Relaxed structures from a DFT study of these cases:
- Al in place of one Si atom in the top plane of the Si/Ti-terminated C54-TiSi2(131) surface; axes a < b < c
- Al in place of one Si atom 0.5 Å below the Si/Ti-terminated C54-TiSi2(131) surface; axes a < b < c
- Al in place of one Si atom 2.8 Å below the Si/Ti-terminated C54-TiSi2(131) surface; axes a < b < c
- Al in place of one Si atom 4.6 Å below the Si/Ti-terminated C54-TiSi2(131) surface; axes a < b < c

They can include metastable forms, forms that only their symmetry keeps from distorting, and reference structures, such as a clean host or a free molecule. Many lattices were held, and may come from another functional. Learned potentials proposed many of the starting structures, and made any amorphous part.

A slab (40 Si and 20 Ti atoms), relaxed in rev-vdW-DF2 with the first 18 atoms held:
60
Lattice="8.3057 0 0 -4.139 8.8658 0 0 0 23.3" pbc="T T F"
Si -1.577 3.965 5.5
Si 1.216 3.954 5.54
Ti 3.972 3.96 5.52
Ti -2.25 8.393 5.52
Si 0.507 8.398 5.5
Si 3.299 8.387 5.54
Si 0.493 1.588 6.075
Si 3.285 1.577 6.115
Ti 6.042 1.582 6.095
Ti -0.18 6.015 6.095
Si 2.576 6.021 6.075
Si 5.368 6.01 6.115
Ti -0.194 3.316 7.821
Si 2.562 3.321 7.801
Si 5.355 3.31 7.841
Si -0.868 7.743 7.841
Ti 1.889 7.749 7.821
Si 4.646 7.754 7.801
Si 4.608 0.956 8.324
Si -1.614 5.389 8.324
Ti 1.864 0.94 8.366
Si 7.422 0.931 8.384
Si 1.2 5.364 8.384
Ti 3.948 5.373 8.366
Si 1.184 2.662 10.132
Ti 3.951 2.674 10.104
Si 6.708 2.665 10.097
Ti -2.272 7.107 10.104
Si 0.485 7.098 10.097
Si 3.267 7.094 10.132
Si 0.461 0.304 10.667
Si 3.255 0.299 10.687
Ti 6.009 0.292 10.681
Ti -0.214 4.725 10.681
Si 2.545 4.737 10.667
Si 5.339 4.732 10.687
Ti -0.209 2.022 12.447
Si 2.545 2.04 12.385
Ti 1.875 6.455 12.447
Si 4.629 6.473 12.385
Si 5.339 2.004 12.452
Si -0.883 6.437 12.452
Si -1.642 4.07 12.94
Si 0.442 8.502 12.94
Si 1.206 4.058 13.047
Ti 3.928 4.1 12.96
Ti -2.294 8.533 12.96
Si 3.29 8.491 13.047
Si 1.229 1.393 14.724
Ti 3.939 1.377 14.657
Si 6.575 1.421 14.669
Ti -2.284 5.81 14.657
Si 3.312 5.826 14.724
Si 0.353 5.854 14.669
Ti -0.275 3.433 15.222
Si 2.534 3.487 15.243
Si -3.689 7.92 15.243
Ti 1.808 7.865 15.222
Si 5.24 3.505 15.273
Si -0.982 7.938 15.273

A slab (1 Al, 39 Si and 20 Ti atoms), relaxed in rev-vdW-DF2 with the first 18 atoms held:
60
Lattice="8.3057 0 0 -4.139 8.8658 0 0 0 23.3" pbc="T T F"
Si -1.577 3.965 5.5
Si 1.216 3.954 5.54
Ti 3.972 3.96 5.52
Ti -2.25 8.393 5.52
Si 0.507 8.398 5.5
Si 3.299 8.387 5.54
Si 0.493 1.588 6.075
Si 3.285 1.577 6.115
Ti 6.042 1.582 6.095
Ti -0.18 6.015 6.095
Si 2.576 6.021 6.075
Si 5.368 6.01 6.115
Ti -0.194 3.316 7.821
Si 2.562 3.321 7.801
Si 5.355 3.31 7.841
Si -0.868 7.743 7.841
Ti 1.889 7.749 7.821
Si 4.646 7.754 7.801
Si 4.609 0.955 8.326
Si -1.614 5.39 8.326
Ti 1.863 0.94 8.367
Si 7.423 0.931 8.383
Si 1.198 5.366 8.39
Ti 3.947 5.373 8.366
Si 1.185 2.662 10.134
Ti 3.952 2.675 10.1
Si 6.712 2.663 10.096
Ti -2.271 7.107 10.111
Si 0.484 7.101 10.102
Si 3.265 7.095 10.133
Si 0.456 0.302 10.66
Si 3.261 0.299 10.692
Ti 6.006 0.289 10.681
Ti -0.214 4.729 10.683
Si 2.545 4.738 10.672
Si 5.34 4.73 10.685
Si 2.55 2.044 12.379
Si 5.343 1.997 12.445
Ti 1.866 6.466 12.45
Si 4.623 6.467 12.386
Ti -0.193 2.012 12.451
Si -0.899 6.444 12.469
Si -1.627 4.052 12.936
Ti -2.314 8.538 12.933
Ti 3.932 4.095 12.97
Si 0.412 8.504 12.993
Si 1.203 4.066 13.053
Si 3.291 8.49 13.056
Si 6.594 1.421 14.644
Ti -2.303 5.761 14.641
Si 0.33 5.86 14.637
Si 1.274 1.374 14.749
Ti 3.97 1.441 14.662
Si 3.287 5.824 14.714
Ti -0.265 3.418 15.223
Si 2.514 3.508 15.24
Ti 1.821 7.878 15.235
Si 5.252 3.506 15.28
Si -3.676 7.881 15.261
Al -1.068 8.009 15.513

A slab (1 Al, 39 Si and 20 Ti atoms), relaxed in rev-vdW-DF2 with the first 18 atoms held:
60
Lattice="8.3057 0 0 -4.139 8.8658 0 0 0 23.3" pbc="T T F"
Si -1.577 3.965 5.5
Si 1.216 3.954 5.54
Ti 3.972 3.96 5.52
Ti -2.25 8.393 5.52
Si 0.507 8.398 5.5
Si 3.299 8.387 5.54
Si 0.493 1.588 6.075
Si 3.285 1.577 6.115
Ti 6.042 1.582 6.095
Ti -0.18 6.015 6.095
Si 2.576 6.021 6.075
Si 5.368 6.01 6.115
Ti -0.194 3.316 7.821
Si 2.562 3.321 7.801
Si 5.355 3.31 7.841
Si -0.868 7.743 7.841
Ti 1.889 7.749 7.821
Si 4.646 7.754 7.801
Si 4.609 0.958 8.328
Si -1.614 5.389 8.318
Ti 1.865 0.939 8.366
Si 7.423 0.931 8.383
Si 1.201 5.363 8.386
Ti 3.946 5.372 8.367
Si 1.188 2.658 10.139
Ti 3.945 2.675 10.11
Si 6.702 2.666 10.088
Ti -2.269 7.107 10.099
Si 0.488 7.102 10.096
Si 3.268 7.093 10.137
Si 0.461 0.297 10.663
Si 3.255 0.301 10.704
Ti 6.017 0.293 10.691
Ti -0.21 4.718 10.677
Si 2.537 4.736 10.675
Si 5.333 4.732 10.676
Ti -0.227 2.037 12.41
Si 2.516 2.026 12.442
Si -0.872 6.44 12.429
Si 4.633 6.465 12.38
Si 5.338 2.007 12.457
Ti 1.89 6.465 12.463
Si -1.647 4.075 12.92
Ti -2.286 8.503 12.943
Si 0.44 8.51 12.945
Ti 3.917 4.099 12.957
Si 1.183 4.059 13.084
Si 3.327 8.513 13.085
Ti -2.256 5.798 14.631
Ti 3.992 1.386 14.682
Si 6.631 1.463 14.669
Si 0.362 5.904 14.652
Al 1.143 1.371 14.841
Si 3.31 5.81 14.761
Ti 1.807 7.899 15.21
Si 2.537 3.512 15.258
Si 5.203 3.538 15.278
Ti -0.369 3.568 15.254
Si 4.644 7.819 15.282
Si -1.042 7.989 15.283

A slab (1 Al, 39 Si and 20 Ti atoms), relaxed in rev-vdW-DF2 with the first 18 atoms held:
60
Lattice="8.3057 0 0 -4.139 8.8658 0 0 0 23.3" pbc="T T F"
Si -1.577 3.965 5.5
Si 1.216 3.954 5.54
Ti 3.972 3.96 5.52
Ti -2.25 8.393 5.52
Si 0.507 8.398 5.5
Si 3.299 8.387 5.54
Si 0.493 1.588 6.075
Si 3.285 1.577 6.115
Ti 6.042 1.582 6.095
Ti -0.18 6.015 6.095
Si 2.576 6.021 6.075
Si 5.368 6.01 6.115
Ti -0.194 3.316 7.821
Si 2.562 3.321 7.801
Si 5.355 3.31 7.841
Si -0.868 7.743 7.841
Ti 1.889 7.749 7.821
Si 4.646 7.754 7.801
Si 4.61 0.954 8.324
Si -1.617 5.389 8.328
Ti 1.867 0.942 8.371
Si 7.419 0.936 8.395
Si 1.197 5.364 8.383
Ti 3.949 5.37 8.366
Si 1.179 2.668 10.139
Ti 3.926 2.692 10.07
Si 6.69 2.653 10.135
Ti -2.268 7.111 10.11
Si 0.483 7.094 10.1
Si 3.276 7.088 10.128
Si 0.465 0.313 10.664
Si 3.277 0.316 10.706
Ti 6.022 0.255 10.651
Ti -0.221 4.731 10.682
Si 2.536 4.748 10.671
Si 5.333 4.722 10.715
Al 5.321 2.031 12.436
Si 2.59 2.063 12.407
Si 4.623 6.511 12.393
Ti -0.172 2.04 12.459
Si -0.887 6.458 12.457
Ti 1.866 6.47 12.451
Si -1.625 4.11 12.951
Ti 3.895 4.177 12.995
Si 0.437 8.515 12.969
Si 3.244 8.534 13.025
Ti -2.306 8.557 12.967
Si 1.206 4.082 13.063
Si 1.221 1.409 14.732
Ti 3.915 1.371 14.729
Si 6.596 1.414 14.717
Ti -2.304 5.834 14.666
Si 0.342 5.874 14.678
Si 3.271 5.875 14.731
Ti -0.273 3.45 15.236
Si 5.276 3.485 15.194
Si -3.699 7.952 15.24
Si 2.511 3.508 15.262
Si -0.994 7.933 15.295
Ti 1.791 7.885 15.253

A slab (1 Al, 39 Si and 20 Ti atoms), relaxed in rev-vdW-DF2 with the first 18 atoms held:
60
Lattice="8.3057 0 0 -4.139 8.8658 0 0 0 23.3" pbc="T T F"
Si -1.577 3.965 5.5
Si 1.216 3.954 5.54
Ti 3.972 3.96 5.52
Ti -2.25 8.393 5.52
Si 0.507 8.398 5.5
Si 3.299 8.387 5.54
Si 0.493 1.588 6.075
Si 3.285 1.577 6.115
Ti 6.042 1.582 6.095
Ti -0.18 6.015 6.095
Si 2.576 6.021 6.075
Si 5.368 6.01 6.115
Ti -0.194 3.316 7.821
Si 2.562 3.321 7.801
Si 5.355 3.31 7.841
Si -0.868 7.743 7.841
Ti 1.889 7.749 7.821
Si 4.646 7.754 7.801
Si 4.617 0.948 8.319
Ti 3.925 5.381 8.317
Ti 1.868 0.937 8.373
Si 7.419 0.934 8.393
Si -1.628 5.386 8.374
Si 1.193 5.366 8.392
Ti 3.931 2.628 10.084
Si 1.191 2.661 10.132
Si 6.716 2.658 10.101
Si 0.486 7.104 10.092
Si 3.293 7.078 10.133
Ti -2.261 7.164 10.101
Si 0.46 0.315 10.681
Si 3.26 0.3 10.7
Ti 6.015 0.283 10.689
Ti -0.169 4.723 10.697
Si 2.598 4.724 10.68
Al 5.334 4.735 10.684
Si 5.331 2.035 12.424
Si 2.543 2.053 12.385
Si -0.922 6.443 12.427
Ti 1.857 6.469 12.432
Si 4.619 6.493 12.404
Ti -0.211 2.034 12.454
Si -1.639 4.078 12.974
Ti 3.912 4.107 13.038
Si 0.435 8.514 12.953
Ti -2.297 8.552 12.976
Si 1.209 4.072 13.062
Si 3.283 8.497 13.053
Si 1.218 1.41 14.725
Ti 3.931 1.4 14.66
Si 6.57 1.442 14.664
Ti -2.3 5.828 14.677
Si 0.341 5.879 14.666
Si 3.27 5.874 14.715
Ti -0.275 3.455 15.237
Ti 1.789 7.896 15.235
Si 2.507 3.506 15.27
Si 5.272 3.507 15.311
Si -3.694 7.952 15.264
Si -0.986 7.954 15.283
